Relaxed point defects in Ba6Ti5OS15 (C2221)

Each is one defect in a periodic cell, named by the atoms that it adds and removes. Nearby atoms may have rearranged, and its site needn't be the most stable one. Unless it was free, the lattice is the bulk crystal's, which may come from another functional.

O in place of one Ti atom (Ba24O5S60Ti19, charge -1, atomic moments summing to 0.7 μB), loosely relaxed in r2SCAN:
108
Lattice="3.3711 7.8702 0 10.1133 -7.8702 0 0 0 -23.9239" pbc="T T T"
S 8.059 -5.338 -23.875
S 4.666 2.391 -23.767
Ti 11.435 -0.043 -23.739
Ba 8.113 2.287 -23.496
S 13.241 0.139 -22.286
S 3.112 -0.241 -22.108
S 6.412 -0.201 -22.127
S 9.799 -0.096 -22.127
O 3.308 4.934 -21.73
Ti 4.979 -2.036 -21.604
S 10.434 -3.824 -21.369
S 2.404 3.761 -21.329
S 6.502 -3.716 -21.215
S 6.562 4.1 -21.136
Ba 8.246 -6.199 -19.907
Ba 4.76 1.659 -19.877
Ba 4.663 6.387 -19.778
Ba 8.415 -1.606 -19.691
S 4.764 -1.421 -19.312
S 11.597 -1.461 -19.176
S 8.149 1.541 -19.186
Ti 8.011 3.813 -19.24
Ti 11.395 -3.902 -19.116
S 1.427 1.612 -19.01
O 9.749 -3.827 -18.199
S 6.613 -3.831 -17.855
S 3.401 4.026 -17.935
O 6.691 3.995 -17.944
Ti 8.704 -4.014 -16.696
S 8.661 -6.277 -16.583
S 5.339 1.567 -16.579
Ti 5.428 3.854 -16.626
S 1.934 -1.398 -16.519
S 8.63 -1.383 -16.515
Ba 5.261 -1.53 -16.176
Ba 12.052 -1.497 -16.128
Ba 8.701 1.706 -15.85
Ba 2.013 1.701 -15.805
S 10.253 -3.739 -14.832
S 6.897 4.127 -14.719
S 7.016 -3.711 -14.52
S 3.668 4.163 -14.535
Ti 8.527 -2.051 -14.221
Ti 5.164 5.852 -14.217
S 3.7 -0.276 -13.69
S 10.442 -0.259 -13.699
S 0.348 -0.218 -13.675
S 7.083 -0.233 -13.659
Ba 8.789 -5.614 -12.403
Ba 5.408 2.263 -12.368
S 2.017 2.403 -12.11
S 8.752 2.387 -12.103
Ti 8.956 -0.016 -11.952
Ti 2.214 -0.019 -11.914
S 8.803 -2.433 -11.825
S 5.4 5.458 -11.795
Ba 5.418 -2.291 -11.569
Ba 12.167 -2.269 -11.529
S 0.332 0.227 -10.236
S 7.068 0.189 -10.219
S 3.702 0.265 -10.187
S 10.422 0.259 -10.179
Ti 8.481 2.007 -9.703
Ti 1.779 2.054 -9.704
S 10.42 -4.128 -9.355
S 7.025 3.712 -9.365
S 6.887 -4.117 -9.224
S 3.526 3.739 -9.201
Ba 8.71 -1.711 -8.007
Ba 5.34 6.155 -8.048
Ba 8.615 -6.29 -7.717
Ba 5.243 1.561 -7.692
S 1.916 1.384 -7.412
S 8.641 1.414 -7.391
Ti 5.472 -3.841 -7.317
S 5.287 -1.566 -7.293
S 12.102 -1.55 -7.295
Ti 2.04 4.065 -7.294
O 6.79 -4.008 -6.067
S 10.131 -4.008 -6.025
O 3.376 3.823 -6.009
S 6.728 3.854 -5.979
S 8.141 -1.539 -4.731
Ti 4.658 4.032 -4.707
S 4.734 6.299 -4.701
Ti 8.011 -3.821 -4.634
S 11.447 1.405 -4.629
S 4.804 1.411 -4.542
Ba 1.422 1.56 -4.316
Ba 8.157 1.568 -4.244
Ba 4.69 -1.673 -3.972
Ba 11.441 -1.687 -3.832
S 6.5 -4.017 -2.865
S 3.175 3.714 -2.782
S 9.705 -4.149 -2.738
S 6.405 3.77 -2.573
Ti 8.176 -5.94 -2.245
Ti 4.931 2.121 -2.223
S 9.761 -7.583 -1.84
S 3.001 0.169 -1.743
S 6.366 0.232 -1.711
S 9.75 0.407 -1.733
Ba 8.165 -2.209 -0.567
S 11.466 -2.244 -0.441
Ba 4.566 5.616 -0.223
S 4.761 -2.424 -0.086
Ti 4.543 -0.061 -0.066
Ba 1.273 2.412 -0.097

O in place of one Ti atom (Ba24O5S60Ti19, charge -3, atomic moments summing to 0.7 μB), loosely relaxed in r2SCAN:
108
Lattice="3.3711 7.8702 0 10.1133 -7.8702 0 0 0 -23.9239" pbc="T T T"
S 8.036 -5.351 -23.877
Ba 1.207 2.416 -23.894
S 4.679 2.389 -23.76
Ti 11.433 -0.062 -23.649
Ba 8.106 2.292 -23.527
S 13.253 0.111 -22.293
S 6.413 -0.218 -22.184
S 9.738 -0.077 -22.169
S 3.078 -0.301 -22.143
O 3.793 4.852 -21.678
Ti 4.997 -1.995 -21.61
S 2.53 3.947 -21.449
S 6.45 -3.734 -21.242
S 9.957 -3.976 -21.127
S 6.611 4.096 -21.074
Ba 8.177 -6.293 -19.964
Ba 4.691 1.705 -20.04
Ba 4.72 6.446 -19.754
Ba 8.381 -1.605 -19.714
Ti 11.352 -3.888 -19.292
S 4.832 -1.376 -19.333
Ti 8.071 3.788 -19.256
S 11.606 -1.476 -19.219
S 8.156 1.527 -19.166
S 1.519 1.622 -19.044
S 3.526 4.029 -18.034
S 6.764 -3.849 -17.926
O 10.013 -3.807 -17.92
O 6.859 4.025 -17.845
Ti 5.448 3.832 -16.686
Ti 8.776 -4.038 -16.629
S 5.385 1.556 -16.593
S 8.682 -6.307 -16.534
S 1.941 -1.386 -16.517
S 8.63 -1.372 -16.495
Ba 5.255 -1.569 -16.236
Ba 12.011 -1.567 -16.196
Ba 1.989 1.728 -15.902
Ba 8.696 1.74 -15.888
S 10.252 -3.729 -14.699
S 6.902 4.148 -14.673
S 3.67 4.145 -14.591
S 7.002 -3.697 -14.519
Ti 5.168 5.823 -14.256
Ti 8.504 -2.016 -14.23
S 10.422 -0.273 -13.692
S 0.34 -0.225 -13.694
S 3.696 -0.249 -13.714
S 7.073 -0.21 -13.658
Ba 8.776 -5.619 -12.429
Ba 5.397 2.27 -12.379
S 2.017 2.407 -12.114
S 8.757 2.39 -12.096
Ti 2.197 -0.022 -11.963
Ti 8.944 -0.048 -11.917
S 8.757 -2.421 -11.785
S 5.375 5.464 -11.806
Ba 5.397 -2.286 -11.602
Ba 12.154 -2.277 -11.565
S 0.308 0.238 -10.243
S 3.676 0.249 -10.199
S 7.05 0.213 -10.22
S 10.418 0.251 -10.168
Ti 1.764 2.042 -9.711
Ti 8.47 2.053 -9.716
S 10.408 -4.129 -9.361
S 6.997 3.73 -9.376
S 6.863 -4.106 -9.21
S 3.514 3.739 -9.208
Ba 8.693 -1.71 -7.995
Ba 5.321 6.156 -8.035
Ba 8.602 -6.278 -7.7
Ba 5.229 1.565 -7.69
S 1.907 1.383 -7.413
S 8.624 1.419 -7.408
Ti 5.438 -3.827 -7.275
S 5.275 -1.547 -7.286
S 12.103 -1.538 -7.303
Ti 2.025 4.071 -7.285
O 6.755 -4.006 -6.047
S 10.134 -3.991 -6.036
O 3.366 3.83 -6.009
S 6.724 3.853 -5.975
S 8.126 -1.536 -4.771
Ti 4.621 4.024 -4.671
S 4.739 6.301 -4.711
Ti 7.974 -3.819 -4.577
S 4.792 1.413 -4.558
S 11.453 1.431 -4.647
Ba 1.379 1.576 -4.278
Ba 8.169 1.548 -4.237
Ba 4.684 -1.67 -3.942
Ba 11.402 -1.68 -3.801
S 6.465 -4.012 -2.851
S 3.162 3.722 -2.792
S 9.668 -4.13 -2.738
S 6.381 3.755 -2.583
Ti 8.181 -5.989 -2.213
Ti 4.938 2.059 -2.203
S 9.767 -7.59 -1.864
S 3.013 0.227 -1.764
S 9.761 0.374 -1.775
S 6.368 0.22 -1.738
S 11.455 -2.267 -0.387
Ba 8.187 -2.201 -0.426
Ba 4.568 5.66 -0.247
S 4.747 -2.425 -0.115
Ti 4.505 -0.069 -0.022

S in place of one Ba atom (Ba23O4S61Ti20, charge +2), loosely relaxed in r2SCAN:
108
Lattice="3.3711 7.8702 0 10.1133 -7.8702 0 0 0 -23.9239" pbc="T T T"
S 8.092 -5.386 -23.869
Ti 4.573 0.112 -23.775
S 4.644 2.442 -23.84
Ti 11.467 0.065 -23.67
Ba 1.32 2.281 -23.517
Ba 8.021 2.287 -23.467
S 6.343 -0.194 -22.154
S 3 -0.202 -22.131
S 9.757 -0.175 -22.143
S 13.108 -0.153 -22.077
Ti 4.855 -2.108 -21.669
Ti 11.509 -2.157 -21.609
S 6.402 -3.715 -21.321
S 3.016 4.174 -21.297
S 6.51 4.147 -21.158
S 9.858 -3.742 -21.14
Ba 8.059 -6.123 -19.878
Ba 4.709 1.743 -19.933
Ba 8.131 -1.517 -19.624
Ba 4.786 6.334 -19.607
S 4.755 -1.383 -19.38
S 11.477 -1.38 -19.365
S 8.074 1.598 -19.252
Ti 11.392 -4.023 -19.159
S 1.325 1.591 -19.242
Ti 8.005 3.862 -19.194
S 6.662 -3.825 -17.917
O 10.055 -3.808 -17.919
S 3.287 4.04 -17.906
O 6.681 4.067 -17.934
S 5.275 1.6 -16.658
S 8.643 -6.269 -16.633
Ti 8.778 -4.006 -16.572
Ti 5.417 3.858 -16.578
S 1.857 -1.39 -16.503
S 8.604 -1.381 -16.514
Ba 5.207 -1.521 -16.209
Ba 11.959 -1.522 -16.192
Ba 8.67 1.722 -15.861
Ba 1.912 1.715 -15.85
S 10.227 -3.726 -14.719
S 6.863 4.134 -14.726
S 6.999 -3.701 -14.567
S 3.628 4.14 -14.565
Ti 8.455 -1.991 -14.197
Ti 5.083 5.841 -14.182
S 3.643 -0.217 -13.76
S 10.38 -0.233 -13.753
S 7.02 -0.207 -13.67
S 3.639 7.633 -13.658
Ba 8.729 -5.578 -12.362
Ba 5.36 2.303 -12.335
S 1.917 2.406 -12.097
S 8.714 2.424 -12.122
Ti 8.931 0.042 -11.982
Ti 2.184 0.052 -12.014
S 8.761 -2.38 -11.801
S 5.402 5.492 -11.819
Ba 5.395 -2.257 -11.563
Ba 12.117 -2.281 -11.547
S 0.322 0.181 -10.175
S 7.081 0.249 -10.213
S 3.683 0.262 -10.233
S 10.443 0.285 -10.231
Ti 8.551 2.027 -9.704
Ti 1.782 1.901 -9.643
S 3.653 3.683 -9.437
S 7.019 -4.177 -9.313
S 7.165 3.776 -9.261
S 10.499 -4.188 -9.088
Ba 8.741 -1.668 -8.191
Ba 5.42 6.157 -8.054
Ba 8.681 -6.397 -7.698
Ba 5.343 1.56 -7.74
Ti 2.41 3.941 -7.489
Ti 5.686 -3.834 -7.377
S 2.099 1.389 -7.391
S 8.769 1.415 -7.387
S 12.094 -1.685 -7.296
S 5.486 -1.593 -7.258
O 3.853 3.774 -6.355
O 7.135 -4.053 -6.189
S 7.056 3.824 -5.896
S 10.674 -4.225 -5.625
Ti 4.968 4.086 -4.892
S 8.53 -1.657 -4.839
S 4.837 6.301 -4.826
Ti 8.149 -3.874 -4.678
S 5.044 1.267 -4.647
S 11.575 1.434 -4.587
Ba 8.228 1.439 -4.229
Ba 11.718 -1.605 -4.042
Ba 4.638 -1.732 -3.852
S 1.233 2.622 -3.931
S 3.056 3.548 -3.208
S 6.753 -4.018 -2.825
S 10.013 -4.368 -2.629
S 5.86 3.889 -2.588
Ti 4.805 1.728 -2.419
Ti 8.138 -6.184 -2.249
S 9.825 0.214 -1.756
S 3.067 0.261 -1.774
S 6.444 0.237 -1.727
S 13.143 0.169 -1.674
S 4.677 -2.365 -0.16
Ba 8.003 -2.158 -0.214
S 11.438 -2.348 -0.118
Ba 4.721 5.652 -0.137

S in place of one Ba atom (Ba23O4S61Ti20, charge +4), loosely relaxed in r2SCAN:
108
Lattice="3.3711 7.8702 0 10.1133 -7.8702 0 0 0 -23.9239" pbc="T T T"
Ti 11.468 -0.266 -23.763
S 8.143 -5.442 -23.669
S 4.75 2.368 -23.732
Ba 8.096 2.244 -23.38
Ba 1.425 2.189 -23.267
S 3.086 -0.323 -22.19
S 13.17 -0.301 -22.153
S 6.401 -0.21 -22.156
S 9.852 -0.247 -22.122
Ti 4.935 -2.025 -21.574
Ti 11.62 -2.124 -21.486
S 6.44 -3.704 -21.258
S 3.076 4.146 -21.236
S 9.927 -3.732 -21.119
S 6.592 4.138 -21.142
Ba 4.788 1.715 -19.964
Ba 8.116 -6.141 -19.924
Ba 8.197 -1.536 -19.609
Ba 4.87 6.3 -19.642
S 4.811 -1.373 -19.328
S 11.564 -1.387 -19.303
S 1.386 1.556 -19.283
Ti 11.446 -4.072 -19.154
S 8.13 1.571 -19.234
Ti 8.062 3.82 -19.214
S 6.727 -3.844 -17.92
O 10.124 -3.844 -17.9
S 3.348 4.01 -17.892
O 6.731 4.054 -17.928
S 8.696 -6.295 -16.615
Ti 8.813 -4.04 -16.584
S 5.335 1.589 -16.602
Ti 5.456 3.832 -16.615
S 1.885 -1.379 -16.517
S 8.657 -1.385 -16.525
Ba 5.263 -1.538 -16.206
Ba 11.977 -1.533 -16.18
Ba 1.952 1.732 -15.858
Ba 8.72 1.72 -15.866
S 10.252 -3.728 -14.707
S 6.887 4.165 -14.7
S 7.025 -3.7 -14.587
S 3.65 4.175 -14.547
Ti 5.145 5.836 -14.276
Ti 8.494 -1.995 -14.244
S 10.399 -0.257 -13.73
S 0.326 -0.188 -13.683
S 3.669 -0.238 -13.716
S 7.049 -0.21 -13.709
Ba 8.691 -5.58 -12.463
Ba 5.384 2.276 -12.407
S 8.731 2.414 -12.151
S 1.929 2.46 -12.172
Ti 2.139 -0.073 -12.031
Ti 8.898 -0.034 -11.98
S 8.736 -2.395 -11.801
S 5.363 5.493 -11.772
Ba 12.097 -2.238 -11.675
Ba 5.39 -2.265 -11.619
S 7.004 0.262 -10.288
S 0.258 0.301 -10.229
S 10.378 0.272 -10.2
S 3.612 0.41 -10.222
Ti 1.746 2.046 -9.919
Ti 8.463 2.058 -9.804
S 7.016 3.75 -9.378
S 6.864 -4.088 -9.252
S 10.515 -4.017 -9.309
S 3.537 3.798 -9.131
Ba 8.631 -1.629 -8.228
Ba 5.426 6.213 -8.198
Ba 8.607 -6.221 -7.845
Ba 5.314 1.539 -7.732
Ti 5.428 -3.842 -7.381
S 5.264 -1.584 -7.361
S 1.885 1.416 -7.371
S 8.592 1.469 -7.428
Ti 2.09 3.735 -7.346
S 12.142 -1.528 -7.096
O 6.673 -4.095 -5.996
S 10.017 -3.975 -6.041
O 3.257 3.728 -5.892
S 6.613 4.064 -5.943
Ti 8.095 -3.503 -4.968
S 7.899 -1.346 -4.994
S 12.41 -1.249 -5.049
S 4.372 6.405 -4.851
S 11.912 0.724 -4.808
Ti 4.617 3.798 -4.66
S 4.823 1.417 -4.577
Ba 8.264 1.61 -4.312
Ba 1.503 1.7 -4.206
Ba 4.831 -1.644 -3.933
S 6.994 -4.084 -2.782
S 9.098 -3.918 -2.748
S 3.28 3.765 -2.698
S 6.521 3.749 -2.632
Ti 5.014 2.045 -2.11
Ti 8.224 -6.122 -1.885
S 3.147 0.243 -1.813
S 6.507 0.241 -1.734
S 9.88 0.281 -1.723
S 9.945 -7.523 -1.581
Ba 4.774 5.547 -0.357
S 4.811 -2.458 -0.165
S 11.457 -2.508 -0.13
Ba 8.101 -2.2 -0.093
Ti 4.61 -0.137 -0.016

S in place of one Ba atom (Ba23O4S61Ti20, charge -2), loosely relaxed in r2SCAN:
108
Lattice="3.3711 7.8702 0 10.1133 -7.8702 0 0 0 -23.9239" pbc="T T T"
S 7.942 -5.407 -23.789
S 4.753 2.395 -23.791
Ti 11.498 0.206 -23.747
Ba 8.069 2.211 -23.556
S 10.662 -3.679 -23.528
S 9.757 -0.455 -22.315
S 3.046 -0.364 -22.178
S 6.386 -0.217 -22.182
S 13.073 -0.225 -22.126
Ti 11.519 -2.275 -21.83
Ti 4.951 -2.02 -21.681
S 6.393 -3.756 -21.267
S 3.046 4.141 -21.26
S 6.566 4.086 -21.056
S 9.828 -3.828 -20.775
Ba 4.66 1.689 -20.085
Ba 8.08 -6.253 -19.95
Ba 8.159 -1.493 -19.69
Ba 4.761 6.349 -19.728
S 11.501 -1.454 -19.363
S 4.807 -1.393 -19.334
Ti 11.453 -4.019 -19.178
S 8.192 1.572 -19.173
Ti 8.068 3.847 -19.244
S 1.473 1.557 -19.118
S 6.878 -3.843 -17.955
S 3.537 4.029 -17.947
O 6.915 4.041 -17.79
O 10.375 -3.876 -17.628
S 8.722 -6.324 -16.577
Ti 8.882 -4.048 -16.573
S 5.399 1.552 -16.617
Ti 5.499 3.815 -16.616
S 1.942 -1.377 -16.512
S 8.68 -1.409 -16.5
Ba 5.261 -1.591 -16.238
Ba 11.978 -1.609 -16.25
Ba 8.726 1.726 -15.886
Ba 1.966 1.75 -15.903
S 7.043 -3.73 -14.553
S 10.269 -3.728 -14.586
S 3.683 4.147 -14.577
S 6.915 4.145 -14.649
Ti 8.506 -2.035 -14.205
Ti 5.149 5.847 -14.247
S 3.709 -0.254 -13.72
S 10.45 -0.263 -13.709
S 0.337 -0.215 -13.68
S 7.077 -0.212 -13.681
Ba 5.404 2.277 -12.365
Ba 8.778 -5.601 -12.328
S 2.026 2.396 -12.098
S 8.764 2.398 -12.111
Ti 2.216 -0.018 -11.982
Ti 8.959 -0.003 -11.973
S 8.738 -2.391 -11.781
S 5.385 5.473 -11.801
Ba 5.399 -2.277 -11.562
Ba 12.153 -2.287 -11.572
S 0.322 0.22 -10.218
S 7.057 0.228 -10.233
S 10.426 0.249 -10.191
S 3.682 0.254 -10.191
Ti 1.777 1.996 -9.693
Ti 8.503 2.01 -9.705
S 10.439 -4.144 -9.353
S 7.055 3.729 -9.361
S 6.909 -4.132 -9.239
S 3.541 3.745 -9.218
Ba 8.728 -1.729 -8.054
Ba 5.355 6.149 -8.028
Ba 8.633 -6.293 -7.72
Ba 5.262 1.572 -7.714
S 1.936 1.387 -7.382
S 8.664 1.385 -7.41
Ti 5.486 -3.845 -7.312
S 5.354 -1.568 -7.309
S 12.083 -1.566 -7.287
Ti 2.088 4.037 -7.315
O 6.821 -4.061 -6.081
O 3.433 3.839 -6.052
S 10.16 -4.038 -5.991
S 6.783 3.858 -5.995
S 8.144 -1.556 -4.771
Ti 8.049 -3.815 -4.656
Ti 4.679 4.03 -4.696
S 4.781 6.309 -4.723
S 11.522 1.333 -4.635
S 4.834 1.405 -4.594
Ba 8.164 1.533 -4.263
Ba 1.433 1.554 -4.156
Ba 4.722 -1.679 -3.953
Ba 11.458 -1.738 -3.901
S 6.502 -4.111 -2.9
S 3.225 3.735 -2.842
S 9.663 -4.164 -2.721
S 6.426 3.732 -2.62
Ti 8.196 -5.99 -2.341
Ti 4.938 2.044 -2.251
S 3.07 0.219 -1.79
S 6.39 0.218 -1.775
S 9.787 0.321 -1.802
S 13.115 0.237 -1.723
Ba 8.008 -2.24 -0.589
S 11.816 -2.251 -0.484
Ba 4.83 5.619 -0.377
S 4.77 -2.436 -0.131
Ti 4.497 0.045 -0.008

S in place of one Ba atom (Ba23O4S61Ti20, charge -1, atomic moments summing to 0.7 μB), loosely relaxed in r2SCAN:
108
Lattice="3.3711 7.8702 0 10.1133 -7.8702 0 0 0 -23.9239" pbc="T T T"
Ti 4.486 0.075 -23.901
S 8.036 -5.364 -23.761
Ti 11.469 0.244 -23.793
S 4.747 2.422 -23.783
S 11.157 -3.495 -23.51
Ba 8.056 2.263 -23.531
S 9.815 -0.467 -22.268
S 3.046 -0.356 -22.167
S 13.12 -0.44 -22.236
S 6.404 -0.229 -22.196
Ti 4.953 -2.042 -21.713
Ti 11.561 -2.078 -21.468
S 6.409 -3.752 -21.288
S 2.986 4.131 -21.094
S 6.574 4.075 -21.079
S 9.846 -3.785 -20.767
Ba 4.696 1.673 -20.058
Ba 8.095 -6.191 -19.955
Ba 8.123 -1.495 -19.654
Ba 4.853 6.303 -19.657
S 4.809 -1.407 -19.351
S 11.51 -1.364 -19.241
S 8.191 1.564 -19.198
Ti 8.072 3.838 -19.233
Ti 11.444 -4.133 -19.126
S 1.401 1.485 -19.095
S 6.859 -3.86 -17.949
S 3.498 4.001 -17.928
O 6.879 4.038 -17.826
O 10.37 -3.891 -17.596
S 8.705 -6.332 -16.562
S 5.387 1.532 -16.646
Ti 5.489 3.79 -16.605
Ti 8.874 -4.064 -16.532
S 1.926 -1.407 -16.497
S 8.676 -1.428 -16.494
Ba 5.249 -1.607 -16.227
Ba 11.989 -1.626 -16.169
Ba 1.938 1.715 -15.852
Ba 8.737 1.703 -15.879
S 6.913 4.109 -14.665
S 7.039 -3.733 -14.552
S 10.263 -3.739 -14.56
S 3.695 4.098 -14.572
Ti 8.496 -2.025 -14.196
Ti 5.152 5.808 -14.224
S 3.693 -0.281 -13.723
S 10.419 -0.275 -13.696
S 7.055 -0.223 -13.69
S 3.693 7.615 -13.672
Ba 8.756 -5.607 -12.337
Ba 5.395 2.258 -12.342
S 2.016 2.366 -12.117
S 8.745 2.389 -12.112
Ti 2.204 -0.038 -11.981
Ti 8.927 -0.02 -11.94
S 8.712 -2.398 -11.762
S 5.38 5.447 -11.798
Ba 5.391 -2.291 -11.563
Ba 12.126 -2.309 -11.564
S 0.306 0.192 -10.22
S 3.669 0.227 -10.19
S 7.041 0.227 -10.23
S 10.417 0.249 -10.19
Ti 1.759 1.958 -9.716
Ti 8.498 2.023 -9.709
S 10.423 -4.181 -9.377
S 7.044 3.728 -9.352
S 6.9 -4.145 -9.237
S 3.536 3.711 -9.231
Ba 8.715 -1.729 -8.093
Ba 5.346 6.139 -8.037
Ba 8.621 -6.314 -7.714
Ba 5.264 1.551 -7.714
S 12.076 -1.584 -7.356
S 1.926 1.386 -7.392
S 8.657 1.387 -7.412
Ti 5.467 -3.838 -7.318
S 5.339 -1.57 -7.312
Ti 2.092 4.013 -7.347
O 6.797 -4.047 -6.069
S 10.13 -4.035 -6.031
O 3.406 3.842 -6.045
S 6.771 3.857 -5.997
S 8.143 -1.525 -4.791
Ti 8.058 -3.781 -4.699
Ti 4.675 4.025 -4.701
S 4.773 6.308 -4.713
S 4.834 1.406 -4.596
S 11.527 1.354 -4.628
Ba 8.197 1.559 -4.258
Ba 1.457 1.564 -4.203
Ba 11.492 -1.742 -4.108
Ba 4.737 -1.681 -3.96
S 6.545 -4.07 -2.873
S 9.698 -4.132 -2.757
S 3.234 3.744 -2.836
S 6.438 3.735 -2.631
Ti 8.248 -5.901 -2.363
Ti 4.962 2.033 -2.259
S 3.1 0.229 -1.805
S 6.408 0.225 -1.755
S 9.765 -7.564 -1.744
S 9.803 0.387 -1.737
S 11.517 -2.055 -0.904
Ba 8.053 -2.237 -0.579
Ba 4.764 5.655 -0.513
S 4.752 -2.422 -0.148

S in place of one Ti atom (Ba24O4S61Ti19, charge +2), loosely relaxed in r2SCAN:
108
Lattice="3.3711 7.8702 0 10.1133 -7.8702 0 0 0 -23.9239" pbc="T T T"
Ti 4.508 0.063 -23.869
S 8.115 -5.338 -23.806
S 4.753 2.416 -23.795
Ba 1.398 2.331 -23.749
Ba 8.012 2.345 -23.645
S 6.405 -0.282 -22.255
S 9.676 -0.059 -22.269
S 13.064 -0.276 -22.196
S 2.995 -0.119 -22.131
S 11.936 -2.025 -22.034
Ti 4.955 -2.105 -21.684
S 3.228 4.428 -21.648
S 6.45 -3.745 -21.345
S 6.579 4.149 -21.081
S 10.042 -4.202 -20.982
Ba 5.089 1.605 -20.118
Ba 11.256 1.638 -19.942
Ba 8.274 -1.605 -19.744
Ba 4.887 6.388 -19.703
S 4.826 -1.418 -19.373
Ti 11.287 -3.678 -19.181
S 11.628 -1.391 -19.163
S 8.15 1.547 -19.209
Ti 8.094 3.847 -19.16
S 2.331 2.084 -18.706
S 6.787 -3.865 -17.959
S 3.381 3.779 -18.046
O 10.107 -3.751 -17.829
O 6.884 4.02 -17.792
S 8.781 -6.34 -16.668
S 5.331 1.55 -16.632
S 5.094 6.292 -16.587
Ti 8.793 -4.081 -16.516
S 8.608 -1.409 -16.516
Ti 5.556 3.793 -16.485
Ba 5.221 -1.58 -16.239
Ba 11.934 -1.595 -16.071
Ba 8.694 1.682 -15.87
Ba 1.918 1.617 -15.561
S 7.034 -3.757 -14.6
S 10.223 -3.776 -14.641
S 3.685 4.041 -14.557
S 6.923 4.113 -14.635
Ti 8.446 -1.974 -14.225
Ti 5.073 5.792 -14.1
S 3.594 -0.379 -13.73
S 10.343 -0.279 -13.708
S 6.984 -0.244 -13.672
S 3.607 7.557 -13.643
Ba 8.699 -5.618 -12.322
Ba 5.375 2.219 -12.321
S 1.991 2.345 -12.123
S 8.719 2.368 -12.106
Ti 8.882 -0.054 -11.898
Ti 2.152 -0.031 -11.879
S 8.692 -2.424 -11.794
S 5.317 5.403 -11.765
Ba 5.373 -2.32 -11.566
Ba 12.075 -2.303 -11.519
S 0.318 0.189 -10.221
S 3.679 0.2 -10.201
S 7.041 0.213 -10.205
S 10.409 0.233 -10.192
Ti 1.762 2.031 -9.694
Ti 8.506 2.028 -9.71
S 10.398 -4.165 -9.365
S 7.046 3.725 -9.335
S 6.896 -4.134 -9.218
S 3.523 3.702 -9.227
Ba 8.705 -1.711 -8.061
Ba 5.344 6.137 -8.031
Ba 8.624 -6.321 -7.735
Ba 5.271 1.54 -7.714
S 1.914 1.386 -7.416
S 8.673 1.396 -7.405
Ti 5.45 -3.832 -7.326
S 5.33 -1.575 -7.289
S 12.093 -1.579 -7.341
Ti 2.09 4.029 -7.313
O 6.771 -4.025 -6.02
S 10.124 -4.004 -6.017
O 3.377 3.833 -6.001
S 6.734 3.851 -6.001
Ti 8.063 -3.787 -4.732
S 8.155 -1.536 -4.715
Ti 4.681 4.042 -4.685
S 4.766 6.309 -4.686
S 4.81 1.388 -4.601
S 11.626 1.429 -4.602
Ba 1.5 1.569 -4.286
Ba 8.221 1.582 -4.304
Ba 4.747 -1.719 -3.965
Ba 11.544 -1.694 -4.044
S 6.611 -4.11 -2.809
S 3.209 3.754 -2.784
S 6.439 3.701 -2.653
S 9.861 -4.086 -2.611
Ti 8.372 -5.795 -2.363
Ti 4.968 1.977 -2.318
S 6.397 0.209 -1.777
S 3.066 0.281 -1.783
S 9.808 0.313 -1.84
S 13.122 0.259 -1.709
Ba 4.764 5.623 -0.575
Ba 8.025 -2.176 -0.51
S 4.64 -2.374 -0.138
S 11.471 -2.348 -0.119
Ti 11.17 0.277 -0.013
